Relaxed structures from a DFT study of the aqueous equilibrium [In(C2H4NO2)(H2O)4]²⁺ + C2H4NO2⁻ ⇌ [In(C2H4NO2)2(H2O)2]⁺ + 2 H2O; ligand, in any protonation state: glycinate

They can include metastable forms and fragments. Learned potentials proposed many of the starting structures.

A dissolved species (4 C, 12 H, 1 In, 2 N and 6 O atoms, charge +1, singlet), relaxed in B3LYP-D4 in a continuum of water:
25
pbc="F F F"
In 0.004 0.014 -0.375
N -1.927 -1.108 -0.265
C -1.889 -2.054 0.87
C -0.47 -2.402 1.334
O -0.324 -3.37 2.091
O 0.497 -1.645 0.944
H -2.047 -1.609 -1.15
H -2.723 -0.47 -0.183
H -2.419 -2.985 0.627
H -2.393 -1.593 1.732
N 1.924 1.137 -0.121
C 1.843 1.989 1.083
C 0.406 2.305 1.515
O 0.23 3.211 2.34
O -0.544 1.587 1.026
H 2.725 0.502 -0.067
H 2.064 1.708 -0.96
H 2.384 2.934 0.938
H 2.312 1.458 1.926
O -0.68 1.336 -2.081
O 0.789 -1.217 -2.106
H -1.213 0.893 -2.764
H -1.208 2.099 -1.786
H 1.34 -0.739 -2.749
H 1.319 -1.981 -1.817

A dissolved species (4 C, 14 H, 1 In, 2 N and 7 O atoms, charge +1, singlet), relaxed in B3LYP-D4 in a continuum of water:
28
pbc="F F F"
In -0.205 0.467 0.97
N 0.47 2.379 1.986
C 1.174 3.238 1.017
C 1.743 2.466 -0.179
O 1.305 1.278 -0.395
O 2.573 3.037 -0.903
H 1.092 2.115 2.755
H -0.318 2.875 2.409
H 1.991 3.799 1.494
H 0.462 3.969 0.605
N -0.002 -3.513 -1.715
C -0.918 -2.536 -2.358
C -1.037 -1.247 -1.558
O -0.384 -1.202 -0.465
O -1.758 -0.348 -2.032
H -0.317 -3.762 -0.767
H 0.051 -4.381 -2.265
H -0.537 -2.312 -3.363
H -1.909 -3 -2.453
O -1.76 1.598 -0.259
O -1.46 -0.229 2.456
O 1.582 -0.694 1.853
H 1.34 -1.544 2.257
H -1.891 -1.045 2.158
H -2.615 1.667 0.198
H 2.279 -0.899 1.207
H -1.903 0.963 -1.022
H 0.953 -3.138 -1.627

A dissolved species (4 C, 14 H, 1 In, 2 N and 7 O atoms, charge +1, singlet), relaxed in B3LYP-D4 in a continuum of water:
28
pbc="F F F"
In -0.418 0.052 -0.212
N 0.64 1.385 -1.67
C -0.35 2.256 -2.337
C -1.666 2.401 -1.564
O -1.913 1.559 -0.619
O -2.448 3.296 -1.905
H 1.32 1.944 -1.145
H 1.176 0.848 -2.358
H -0.609 1.817 -3.313
H 0.063 3.258 -2.517
N 1.002 -1.619 0.249
C 1.933 -1.603 1.403
C 1.28 -1.604 2.793
O 2.023 -1.927 3.742
O 0.067 -1.232 2.916
H 0.427 -2.469 0.286
H 1.564 -1.72 -0.603
H 2.552 -0.696 1.337
H 2.605 -2.471 1.339
O -1.258 -1.2 -1.917
O 0.234 1.258 1.591
O -1.824 -1.025 1.134
H -0.598 -1.603 -2.507
H -1.83 -1.93 -1.624
H 0.136 0.672 2.372
H -0.328 2.035 1.753
H -1.217 -1.198 1.919
H -2.562 -0.483 1.459

A dissolved species (4 C, 12 H, 1 In, 2 N and 6 O atoms, charge +1, singlet), relaxed in B3LYP-D4 in a continuum of water:
25
pbc="F F F"
In -0.125 0.198 0.288
N 0.596 -1.516 1.531
C 0.401 -2.782 0.795
C -0.657 -2.691 -0.311
O -1.023 -1.519 -0.702
O -1.083 -3.744 -0.802
H 1.576 -1.396 1.8
H 0.055 -1.517 2.401
H 0.129 -3.599 1.476
H 1.346 -3.054 0.3
N -0.715 1.728 -1.234
C 0.285 1.754 -2.321
C 1.654 1.201 -1.905
O 1.719 0.499 -0.827
O 2.623 1.423 -2.641
H -1.652 1.546 -1.604
H -0.76 2.636 -0.762
H 0.419 2.771 -2.714
H -0.071 1.117 -3.145
O -2.044 0.433 1.473
O 0.564 1.75 1.789
H -2.789 -0.069 1.1
H -2.361 1.347 1.569
H 1.512 1.957 1.725
H 0.403 1.526 2.722

A dissolved species (4 C, 12 H, 1 In, 2 N and 6 O atoms, charge +1, singlet), relaxed in B3LYP-D4 in a continuum of water:
25
pbc="F F F"
In -0.035 -0.257 -0.257
N -1.803 -0.208 1.121
C -1.396 -0.691 2.456
C 0.11 -0.566 2.72
O 0.511 -0.677 3.885
O 0.889 -0.39 1.709
H -2.582 -0.762 0.755
H -2.136 0.76 1.172
H -1.938 -0.162 3.252
H -1.639 -1.761 2.536
N 0.368 1.916 -0.702
C 1.759 2.062 -1.175
C 2.351 0.765 -1.74
O 1.758 -0.346 -1.456
O 3.389 0.834 -2.407
H -0.293 2.222 -1.423
H 0.197 2.504 0.118
H 1.844 2.849 -1.937
H 2.396 2.346 -0.324
O -1.383 -0.424 -2.069
O -0.097 -2.52 -0.299
H -1.954 -1.212 -2.082
H -0.9 -0.433 -2.913
H -0.007 -2.91 -1.186
H 0.591 -2.939 0.246

A dissolved species (4 C, 14 H, 1 In, 2 N and 7 O atoms, charge +1, singlet), relaxed in B3LYP-D4 in a continuum of water:
28
pbc="F F F"
In 0.119 -0.169 0.209
N -0.612 -1.578 -1.387
C -0.456 -0.972 -2.723
C -0.439 0.56 -2.687
O -0.573 1.172 -3.758
O -0.255 1.127 -1.552
H -0.125 -2.477 -1.336
H -1.599 -1.775 -1.203
H -1.256 -1.3 -3.401
H 0.504 -1.291 -3.153
N -1.092 1.362 1.352
C -0.339 2.624 1.455
C 1.176 2.406 1.421
O 1.6 1.28 0.975
O 1.916 3.33 1.791
H -1.294 0.993 2.286
H -1.998 1.513 0.9
H -0.6 3.175 2.369
H -0.588 3.261 0.593
O -1.754 -1.444 1.276
O 1.046 -1.481 1.807
O 2.148 -0.741 -0.883
H 0.721 -2.397 1.824
H -1.734 -2.408 1.157
H 2.884 -0.235 -0.501
H -1.825 -1.322 2.236
H 2.015 -1.542 1.739
H 2.409 -1.673 -0.807

A dissolved species (4 C, 12 H, 1 In, 2 N and 6 O atoms, charge +1, singlet), relaxed in B3LYP-D4 in a continuum of water:
25
pbc="F F F"
In 0.532 -0.734 0.704
N 0.071 -2.668 -0.343
C -1.225 -3.2 0.124
C -2.131 -2.139 0.761
O -1.602 -1.018 1.104
O -3.321 -2.426 0.948
H 0.039 -2.467 -1.347
H 0.817 -3.356 -0.209
H -1.04 -3.957 0.901
H -1.774 -3.685 -0.695
N -0.279 4.033 -0.185
C -0.345 2.91 -1.152
C -0.02 1.587 -0.5
O 0.28 1.544 0.73
O -0.051 0.54 -1.198
H 0.655 4.119 0.239
H -0.955 3.917 0.584
H -1.356 2.87 -1.578
H 0.369 3.102 -1.964
O 1.345 -1.085 2.556
O 2.586 -0.536 -0.283
H 3.227 -1.207 0.007
H 2.094 -0.487 2.702
H -0.492 4.926 -0.652
H 2.576 -0.581 -1.255

A dissolved species (4 C, 12 H, 1 In, 2 N and 6 O atoms, charge +1, singlet), relaxed in B3LYP-D4 in a continuum of water:
25
pbc="F F F"
In 0.002 -0.286 -0.219
N -1.81 -0.338 1.093
C -1.403 -0.59 2.491
C 0.061 -0.235 2.778
O 0.422 -0.162 3.959
O 0.851 -0.068 1.775
H -2.487 -1.038 0.777
H -2.276 0.571 1.011
H -2.044 -0.041 3.194
H -1.511 -1.665 2.703
N 0.312 1.862 -0.83
C 1.722 2.045 -1.227
C 2.408 0.744 -1.658
O 1.854 -0.372 -1.322
O 3.479 0.818 -2.271
H -0.315 2.071 -1.613
H 0.059 2.505 -0.076
H 1.818 2.779 -2.038
H 2.289 2.421 -0.362
O -1.302 -0.583 -2.06
O 0.201 -2.536 -0.111
H -0.801 -0.559 -2.894
H -1.795 -1.421 -2.076
H 0.879 -2.891 -0.712
H -0.613 -3.03 -0.311

A dissolved species (4 C, 14 H, 1 In, 2 N and 7 O atoms, charge +1, singlet), relaxed in B3LYP-D4 in a continuum of water:
28
pbc="F F F"
In -0.357 0.118 0.123
N -1.337 -0.662 -1.75
C -2.281 0.352 -2.262
C -2.734 1.358 -1.197
O -2.051 1.435 -0.106
O -3.71 2.075 -1.446
H -1.832 -1.524 -1.503
H -0.65 -0.916 -2.465
H -1.782 0.937 -3.049
H -3.17 -0.117 -2.703
N 1.344 -1.335 0.312
C 2.352 -1.106 1.38
C 2.988 0.284 1.221
O 3.015 1.031 2.234
O 3.373 0.605 0.061
H 0.938 -2.27 0.426
H 1.814 -1.344 -0.6
H 1.857 -1.192 2.354
H 3.142 -1.871 1.31
O -1.622 -1.108 1.545
O 0.993 1.582 -0.968
O 0.151 1.359 1.932
H -1.431 -2.062 1.571
H -2.578 -1.032 1.375
H 0.884 1.562 -1.934
H 1.946 1.379 -0.79
H -0.358 1.096 2.718
H 1.097 1.365 2.212

A dissolved species (4 C, 12 H, 1 In, 2 N and 6 O atoms, charge +1, singlet), relaxed in B3LYP-D4 in a continuum of water:
25
pbc="F F F"
In -0.194 -0.058 0.313
N 1.787 -0.021 1.349
C 2.688 0.936 0.674
C 1.956 1.969 -0.191
O 0.724 1.744 -0.491
O 2.593 2.952 -0.59
H 1.623 0.26 2.32
H 2.206 -0.955 1.385
H 3.316 1.468 1.401
H 3.354 0.38 -0.004
N -1.982 -0.017 -1.03
C -1.655 -0.675 -2.311
C -0.469 -1.643 -2.216
O 0.305 -1.55 -1.19
O -0.287 -2.44 -3.145
H -2.311 0.94 -1.185
H -2.741 -0.511 -0.553
H -1.369 0.095 -3.043
H -2.522 -1.218 -2.712
O -1.171 1.205 1.92
O -1.031 -1.73 1.591
H -2.096 0.985 2.125
H -1.161 2.157 1.72
H -0.844 -1.662 2.543
H -0.719 -2.611 1.321

A dissolved species (4 C, 12 H, 1 In, 2 N and 6 O atoms, charge +1, singlet), relaxed in B3LYP-D4 in a continuum of water:
25
pbc="F F F"
In -0.192 0.275 0.096
N 1.624 1.492 -0.381
C 2.843 0.727 -0.043
C 2.598 -0.421 0.944
O 1.382 -0.799 1.143
O 3.579 -0.954 1.475
H 1.573 2.353 0.172
H 1.633 1.778 -1.363
H 3.621 1.385 0.369
H 3.241 0.268 -0.96
N -1.823 -1.201 0.49
C -1.817 -2.241 -0.56
C -1.102 -1.812 -1.847
O -0.336 -0.777 -1.8
O -1.263 -2.502 -2.862
H -1.731 -1.619 1.419
H -2.712 -0.691 0.488
H -1.276 -3.122 -0.183
H -2.839 -2.555 -0.813
O -0.575 1.424 2.016
O -1.623 1.839 -0.7
H -0.172 1.011 2.8
H -1.511 1.562 2.241
H -1.398 2.758 -0.473
H -1.724 1.821 -1.668

A dissolved species with 12 outer waters (4 C, 36 H, 1 In, 2 N and 18 O atoms, charge +1, singlet), relaxed in B3LYP-D4 in a continuum of water:
61
pbc="F F F"
In -0.308 0.232 -0.023
N -2.287 -0.757 0.293
C -2.1 -2.022 1.023
C -0.85 -2.029 1.902
O -0.715 -2.948 2.727
O 0.021 -1.104 1.711
H -2.737 -0.928 -0.609
H -2.92 -0.136 0.828
H -1.978 -2.846 0.304
H -2.971 -2.255 1.653
N 1.709 1.19 -0.003
C 1.814 2.161 1.097
C 0.458 2.713 1.535
O 0.427 3.751 2.215
O -0.588 2.044 1.201
H 2.453 0.477 0.049
H 1.811 1.662 -0.909
H 2.468 3.003 0.833
H 2.246 1.661 1.978
O -1.1 1.263 -1.846
O 0.391 -1.377 -1.402
H -1.459 0.552 -2.444
H -1.846 1.922 -1.684
H 1.022 -1.021 -2.098
H 0.903 -2.092 -0.922
O -4.178 0.754 1.952
H -5.076 0.689 1.595
H -3.896 1.682 1.77
O -3.039 3.142 1.258
H -2.898 3.964 1.781
H -2.14 2.726 1.278
O 1.964 -3.163 -0.229
H 1.914 -3.466 0.712
H 2.202 -3.949 -0.774
O 3.626 -1.017 0.145
H 4.543 -1.146 -0.139
H 3.14 -1.843 -0.099
O 1.94 -3.767 2.464
H 2.373 -2.914 2.69
H 0.995 -3.582 2.665
O -3.014 3.035 -1.453
H -3.123 3.157 -0.474
H -3.874 2.718 -1.77
O 2.066 -0.376 -3.193
H 1.845 0.588 -3.189
H 1.882 -0.679 -4.095
O -1.897 5.141 2.807
H -1.057 4.661 2.607
H -1.779 6.023 2.423
O 1.289 2.217 -2.855
H 1.268 2.872 -3.568
H 0.351 2.032 -2.62
O 2.614 -1.022 2.762
H 1.673 -0.981 2.483
H 3.103 -0.949 1.914
O 2.64 -5.34 -1.776
H 3.39 -5.156 -2.364
H 1.926 -5.613 -2.374
O -1.853 -0.993 -3.094
H -1.657 -1.118 -4.035
H -1.125 -1.441 -2.617

A dissolved species with 12 outer waters (4 C, 38 H, 1 In, 2 N and 19 O atoms, charge +1, singlet), relaxed in B3LYP-D4 in a continuum of water:
64
pbc="F F F"
In -0.783 0.151 0.324
N -2.088 -0.805 -1.264
C -1.679 -0.445 -2.627
C -0.952 0.898 -2.678
O -0.642 1.352 -3.81
O -0.674 1.473 -1.589
H -2.095 -1.821 -1.129
H -3.04 -0.476 -1.067
H -2.542 -0.4 -3.308
H -0.989 -1.205 -3.019
N -1.889 1.974 1.114
C -1.022 3.162 1.044
C 0.463 2.799 1.083
O 0.776 1.575 0.939
O 1.311 3.705 1.232
H -2.184 1.82 2.091
H -2.743 2.115 0.57
H -1.233 3.863 1.866
H -1.197 3.695 0.099
O -2.467 -0.996 1.538
O 0.341 -0.923 2.021
O 0.872 -0.854 -0.863
H 0.379 -1.904 1.871
H -2.392 -1.949 1.259
H 1.543 -0.179 -1.168
H -2.292 -0.975 2.508
H 1.287 -0.625 2.052
H 1.419 -1.519 -0.386
O -1.448 -0.697 4.074
H -0.623 -0.777 3.543
H -1.386 -1.352 4.786
O -4.624 0.236 0.248
H -5.418 -0.318 0.241
H -4 -0.224 0.849
O 4.243 -1.525 -1.897
H 4.038 -1.933 -2.752
H 3.776 -0.654 -1.908
O 1.839 2.513 -3.543
H 2.29 2.444 -4.398
H 0.926 2.165 -3.703
O 2.844 -2.465 0.291
H 3.045 -1.736 0.921
H 3.384 -2.268 -0.511
O -1.982 -3.387 0.426
H -2.476 -4.195 0.631
H -1.055 -3.561 0.71
O 2.819 0.82 -1.624
H 3.117 1.352 -0.851
H 2.52 1.46 -2.317
O -1.142 0.018 -6.151
H -0.963 0.46 -5.285
H -0.585 -0.774 -6.141
O 0.598 -3.551 1.386
H 1.445 -3.374 0.913
H 0.806 -4.194 2.081
O 3.014 -0.285 2.009
H 3.264 0.58 1.604
H 3.502 -0.339 2.844
O 3.589 2.13 0.726
H 4.424 2.614 0.808
H 2.87 2.774 0.945
O -2.512 1.837 4.006
H -2.164 0.928 4.148
H -3.462 1.771 4.186
